Relaxed structures from a DFT study of AlI adsorbed on Al-terminated Al3Ti(110)

They can include metastable forms and reference structures, such as a clean host or a free molecule. Learned potentials proposed many of the starting structures, and made any amorphous part.

A slab (Al67ITi18), relaxed in rev-vdW-DF2 with the first 48 atoms held:
86
Lattice="10.842 0 0 -2.7105 12.9145 0 0 0 25" pbc="T T F"
Al 1.355 2.152 6
Al 4.066 2.152 6
Al 6.776 2.152 6
Al 9.487 2.152 6
Al -1.355 6.457 6
Al 1.355 6.457 6
Al 4.066 6.457 6
Al 6.776 6.457 6
Al -1.355 10.762 6
Al 1.355 10.762 6
Al 4.066 10.762 6
Al 6.776 10.762 6
Al 0 0 7.355
Ti 2.711 0 7.355
Al 5.421 0 7.355
Ti 8.132 0 7.355
Ti 0 4.305 7.355
Al 2.71 4.305 7.355
Ti 5.421 4.305 7.355
Al 8.132 4.305 7.355
Al 0 8.61 7.355
Ti 2.711 8.61 7.355
Al 5.421 8.61 7.355
Ti 8.131 8.61 7.355
Al 1.355 2.152 8.71
Al 4.066 2.152 8.71
Al 6.776 2.152 8.71
Al 9.487 2.152 8.71
Al -1.355 6.457 8.71
Al 1.355 6.457 8.71
Al 4.066 6.457 8.71
Al 6.776 6.457 8.71
Al -1.355 10.762 8.71
Al 1.355 10.762 8.71
Al 4.066 10.762 8.71
Al 6.776 10.762 8.71
Ti 0 0 10.066
Al 2.711 0 10.066
Ti 5.421 0 10.066
Al 8.132 0 10.066
Al 0 4.305 10.066
Ti 2.71 4.305 10.066
Al 5.421 4.305 10.066
Ti 8.132 4.305 10.066
Ti 0 8.61 10.066
Al 2.711 8.61 10.066
Ti 5.421 8.61 10.066
Al 8.131 8.61 10.066
Al 1.354 2.151 11.406
Al 4.066 2.152 11.408
Al 6.777 2.154 11.406
Al 9.486 2.152 11.408
Al -1.355 6.455 11.409
Al 1.356 6.452 11.405
Al 4.064 6.454 11.402
Al 6.777 6.456 11.408
Al -1.356 10.764 11.408
Al 1.356 10.766 11.402
Al 4.064 10.767 11.405
Al 6.775 10.764 11.409
Ti 2.71 0.004 12.785
Ti 8.134 0.006 12.784
Ti -0.001 4.299 12.783
Ti 5.424 4.301 12.785
Ti 2.712 8.61 12.781
Ti 8.133 8.61 12.79
Al -0.019 8.608 12.912
Al 5.444 8.611 12.91
Al 0.001 0.003 12.968
Al 5.422 0.009 12.966
Al 2.712 4.296 12.966
Al 8.132 4.301 12.968
Al 1.312 6.399 14.044
Al 4.111 6.405 14.041
Al 1.314 10.817 14.042
Al 4.113 10.819 14.044
Al 1.359 2.153 14.061
Al 4.067 2.153 14.063
Al 6.776 2.152 14.061
Al 9.488 2.152 14.063
Al 6.79 6.466 14.064
Al 9.477 6.462 14.065
Al -1.365 10.755 14.064
Al 6.789 10.757 14.066
Al 2.707 8.61 15.314
I 2.693 8.613 17.817

A slab (Al67ITi18), relaxed in rev-vdW-DF2 with the first 48 atoms held:
86
Lattice="10.842 0 0 -2.7105 12.9145 0 0 0 25" pbc="T T F"
Al 1.355 2.152 6
Al 4.066 2.152 6
Al 6.776 2.152 6
Al 9.487 2.152 6
Al -1.355 6.457 6
Al 1.355 6.457 6
Al 4.066 6.457 6
Al 6.776 6.457 6
Al -1.355 10.762 6
Al 1.355 10.762 6
Al 4.066 10.762 6
Al 6.776 10.762 6
Al 0 0 7.355
Ti 2.711 0 7.355
Al 5.421 0 7.355
Ti 8.132 0 7.355
Ti 0 4.305 7.355
Al 2.71 4.305 7.355
Ti 5.421 4.305 7.355
Al 8.132 4.305 7.355
Al 0 8.61 7.355
Ti 2.711 8.61 7.355
Al 5.421 8.61 7.355
Ti 8.131 8.61 7.355
Al 1.355 2.152 8.71
Al 4.066 2.152 8.71
Al 6.776 2.152 8.71
Al 9.487 2.152 8.71
Al -1.355 6.457 8.71
Al 1.355 6.457 8.71
Al 4.066 6.457 8.71
Al 6.776 6.457 8.71
Al -1.355 10.762 8.71
Al 1.355 10.762 8.71
Al 4.066 10.762 8.71
Al 6.776 10.762 8.71
Ti 0 0 10.066
Al 2.711 0 10.066
Ti 5.421 0 10.066
Al 8.132 0 10.066
Al 0 4.305 10.066
Ti 2.71 4.305 10.066
Al 5.421 4.305 10.066
Ti 8.132 4.305 10.066
Ti 0 8.61 10.066
Al 2.711 8.61 10.066
Ti 5.421 8.61 10.066
Al 8.131 8.61 10.066
Al 4.067 2.148 11.405
Al 6.775 2.149 11.402
Al 1.356 2.15 11.409
Al 9.487 2.151 11.408
Al -1.356 6.459 11.409
Al 1.355 6.459 11.408
Al 4.067 6.461 11.402
Al 6.775 6.462 11.405
Al -1.355 10.762 11.408
Al 1.354 10.761 11.406
Al 4.066 10.762 11.408
Al 6.777 10.764 11.406
Ti 0 4.305 12.789
Ti 5.421 4.305 12.78
Ti 2.709 8.613 12.783
Ti 8.134 8.615 12.782
Ti -0.002 12.909 12.782
Ti 5.422 12.911 12.783
Al 2.69 4.303 12.91
Al 8.152 4.306 12.911
Al 0.001 8.613 12.967
Al 5.421 8.619 12.965
Al 2.71 12.905 12.964
Al 8.131 12.911 12.967
Al 4.02 2.094 14.044
Al 6.818 2.098 14.041
Al 4.024 6.511 14.041
Al 6.822 6.516 14.043
Al 1.344 2.158 14.065
Al 9.498 2.16 14.063
Al 1.345 6.449 14.063
Al -1.344 6.452 14.066
Al -1.355 10.762 14.062
Al 1.358 10.762 14.061
Al 4.066 10.762 14.062
Al 6.774 10.762 14.061
Al 5.424 4.305 15.313
I 5.428 4.307 17.815

A slab (Al67ITi18), relaxed in rev-vdW-DF2 with the first 48 atoms held:
86
Lattice="10.842 0 0 -2.7105 12.9145 0 0 0 25" pbc="T T F"
Al 1.355 2.152 6
Al 4.066 2.152 6
Al 6.776 2.152 6
Al 9.487 2.152 6
Al -1.355 6.457 6
Al 1.355 6.457 6
Al 4.066 6.457 6
Al 6.776 6.457 6
Al -1.355 10.762 6
Al 1.355 10.762 6
Al 4.066 10.762 6
Al 6.776 10.762 6
Al 0 0 7.355
Ti 2.711 0 7.355
Al 5.421 0 7.355
Ti 8.132 0 7.355
Ti 0 4.305 7.355
Al 2.71 4.305 7.355
Ti 5.421 4.305 7.355
Al 8.132 4.305 7.355
Al 0 8.61 7.355
Ti 2.711 8.61 7.355
Al 5.421 8.61 7.355
Ti 8.131 8.61 7.355
Al 1.355 2.152 8.71
Al 4.066 2.152 8.71
Al 6.776 2.152 8.71
Al 9.487 2.152 8.71
Al -1.355 6.457 8.71
Al 1.355 6.457 8.71
Al 4.066 6.457 8.71
Al 6.776 6.457 8.71
Al -1.355 10.762 8.71
Al 1.355 10.762 8.71
Al 4.066 10.762 8.71
Al 6.776 10.762 8.71
Ti 0 0 10.066
Al 2.711 0 10.066
Ti 5.421 0 10.066
Al 8.132 0 10.066
Al 0 4.305 10.066
Ti 2.71 4.305 10.066
Al 5.421 4.305 10.066
Ti 8.132 4.305 10.066
Ti 0 8.61 10.066
Al 2.711 8.61 10.066
Ti 5.421 8.61 10.066
Al 8.131 8.61 10.066
Al 6.78 2.149 11.401
Al 1.363 2.158 11.412
Al 4.072 2.151 11.409
Al 9.492 2.152 11.405
Al 4.056 6.442 11.41
Al -1.354 6.459 11.401
Al 1.345 6.464 11.412
Al 6.78 6.454 11.417
Al -1.354 10.76 11.404
Al 1.346 10.755 11.411
Al 4.055 10.777 11.41
Al 6.779 10.765 11.418
Al 5.356 8.609 12.686
Ti 2.727 0 12.782
Ti 8.14 0.016 12.773
Ti 0.017 4.306 12.782
Ti 5.429 4.289 12.771
Ti 2.7 8.611 12.802
Al 0.027 0.051 12.937
Al 8.157 4.258 12.933
Ti 8.084 8.608 12.895
Al 5.432 0.012 12.967
Al 2.724 4.289 12.972
Al -0.015 8.612 12.982
Al -1.322 6.417 14.048
Al 6.788 2.146 14.061
Al 1.372 2.157 14.075
Al 4.075 2.153 14.067
Al 9.508 2.154 14.069
Al 6.789 6.311 14.068
Al 1.382 6.451 14.066
Al 4.104 6.458 14.076
Al -1.324 10.806 14.051
Al 1.379 10.771 14.068
Al 4.106 10.759 14.076
Al 6.791 10.909 14.07
Al 6.133 8.611 15.162
I 5.457 8.607 17.598

A slab (Al67ITi18), relaxed in rev-vdW-DF2 with the first 48 atoms held:
86
Lattice="10.842 0 0 -2.7105 12.9145 0 0 0 25" pbc="T T F"
Al 1.355 2.152 6
Al 4.066 2.152 6
Al 6.776 2.152 6
Al 9.487 2.152 6
Al -1.355 6.457 6
Al 1.355 6.457 6
Al 4.066 6.457 6
Al 6.776 6.457 6
Al -1.355 10.762 6
Al 1.355 10.762 6
Al 4.066 10.762 6
Al 6.776 10.762 6
Al 0 0 7.355
Ti 2.711 0 7.355
Al 5.421 0 7.355
Ti 8.132 0 7.355
Ti 0 4.305 7.355
Al 2.71 4.305 7.355
Ti 5.421 4.305 7.355
Al 8.132 4.305 7.355
Al 0 8.61 7.355
Ti 2.711 8.61 7.355
Al 5.421 8.61 7.355
Ti 8.131 8.61 7.355
Al 1.355 2.152 8.71
Al 4.066 2.152 8.71
Al 6.776 2.152 8.71
Al 9.487 2.152 8.71
Al -1.355 6.457 8.71
Al 1.355 6.457 8.71
Al 4.066 6.457 8.71
Al 6.776 6.457 8.71
Al -1.355 10.762 8.71
Al 1.355 10.762 8.71
Al 4.066 10.762 8.71
Al 6.776 10.762 8.71
Ti 0 0 10.066
Al 2.711 0 10.066
Ti 5.421 0 10.066
Al 8.132 0 10.066
Al 0 4.305 10.066
Ti 2.71 4.305 10.066
Al 5.421 4.305 10.066
Ti 8.132 4.305 10.066
Ti 0 8.61 10.066
Al 2.711 8.61 10.066
Ti 5.421 8.61 10.066
Al 8.131 8.61 10.066
Al 1.353 2.15 11.417
Al 4.077 2.138 11.409
Al 6.786 2.159 11.412
Al 9.486 2.154 11.403
Al -1.356 6.456 11.401
Al 1.352 6.46 11.416
Al 4.075 6.472 11.41
Al 6.786 6.45 11.412
Al -1.361 10.762 11.404
Al 1.352 10.765 11.401
Al 4.06 10.764 11.408
Al 6.768 10.756 11.411
Al 2.779 4.306 12.697
Ti 8.116 -0.001 12.781
Ti 5.434 4.303 12.8
Ti 2.704 8.625 12.771
Ti 8.115 8.609 12.782
Ti -0.007 12.898 12.772
Ti 0.048 4.306 12.895
Al -0.026 8.656 12.93
Al 8.105 12.863 12.935
Al 8.148 4.303 12.982
Al 5.408 8.625 12.972
Al 2.7 12.902 12.968
Al 9.456 2.107 14.049
Al 9.453 6.497 14.047
Al 1.343 1.999 14.068
Al 6.754 2.144 14.068
Al 4.028 2.155 14.075
Al 4.03 6.455 14.075
Al 6.75 6.462 14.067
Al 1.345 6.608 14.065
Al -1.375 10.759 14.068
Al 1.344 10.767 14.061
Al 4.058 10.761 14.066
Al 6.76 10.757 14.074
Al 1.943 4.302 15.167
I 2.695 4.31 17.581

A slab (Al67ITi18), relaxed in rev-vdW-DF2 with the first 48 atoms held:
86
Lattice="10.842 0 0 -2.7105 12.9145 0 0 0 25" pbc="T T F"
Al 1.355 2.152 6
Al 4.066 2.152 6
Al 6.776 2.152 6
Al 9.487 2.152 6
Al -1.355 6.457 6
Al 1.355 6.457 6
Al 4.066 6.457 6
Al 6.776 6.457 6
Al -1.355 10.762 6
Al 1.355 10.762 6
Al 4.066 10.762 6
Al 6.776 10.762 6
Al 0 0 7.355
Ti 2.711 0 7.355
Al 5.421 0 7.355
Ti 8.132 0 7.355
Ti 0 4.305 7.355
Al 2.71 4.305 7.355
Ti 5.421 4.305 7.355
Al 8.132 4.305 7.355
Al 0 8.61 7.355
Ti 2.711 8.61 7.355
Al 5.421 8.61 7.355
Ti 8.131 8.61 7.355
Al 1.355 2.152 8.71
Al 4.066 2.152 8.71
Al 6.776 2.152 8.71
Al 9.487 2.152 8.71
Al -1.355 6.457 8.71
Al 1.355 6.457 8.71
Al 4.066 6.457 8.71
Al 6.776 6.457 8.71
Al -1.355 10.762 8.71
Al 1.355 10.762 8.71
Al 4.066 10.762 8.71
Al 6.776 10.762 8.71
Ti 0 0 10.066
Al 2.711 0 10.066
Ti 5.421 0 10.066
Al 8.132 0 10.066
Al 0 4.305 10.066
Ti 2.71 4.305 10.066
Al 5.421 4.305 10.066
Ti 8.132 4.305 10.066
Ti 0 8.61 10.066
Al 2.711 8.61 10.066
Ti 5.421 8.61 10.066
Al 8.131 8.61 10.066
Al 4.076 2.145 11.412
Al 1.365 2.168 11.411
Al 6.775 2.15 11.401
Al 9.483 2.156 11.418
Al 1.349 6.459 11.408
Al 4.058 6.452 11.412
Al 6.771 6.458 11.405
Al 9.483 6.46 11.401
Al -1.344 10.747 11.41
Al 1.365 10.769 11.411
Al 4.064 10.765 11.404
Al 6.773 10.759 11.418
Al 0.065 0.002 12.684
Ti -0.008 4.321 12.771
Ti 5.404 4.303 12.782
Ti 2.694 8.61 12.782
Ti 8.123 8.594 12.772
Ti 0.01 12.913 12.803
Ti 8.179 0.001 12.896
Al 8.106 4.351 12.933
Al 5.394 8.559 12.938
Al 2.697 4.321 12.972
Al -0.012 8.597 12.967
Al 2.726 12.913 12.982
Al 6.743 2.192 14.049
Al 1.317 2.153 14.076
Al 4.039 2.159 14.066
Al 9.474 2.297 14.069
Al 1.347 6.457 14.067
Al 4.049 6.453 14.075
Al 6.755 6.455 14.069
Al 9.475 6.463 14.061
Al 6.761 10.616 14.071
Al 4.035 10.718 14.051
Al -1.397 10.765 14.076
Al 1.331 10.754 14.068
Al 7.436 12.913 15.161
I 10.828 0.008 17.595
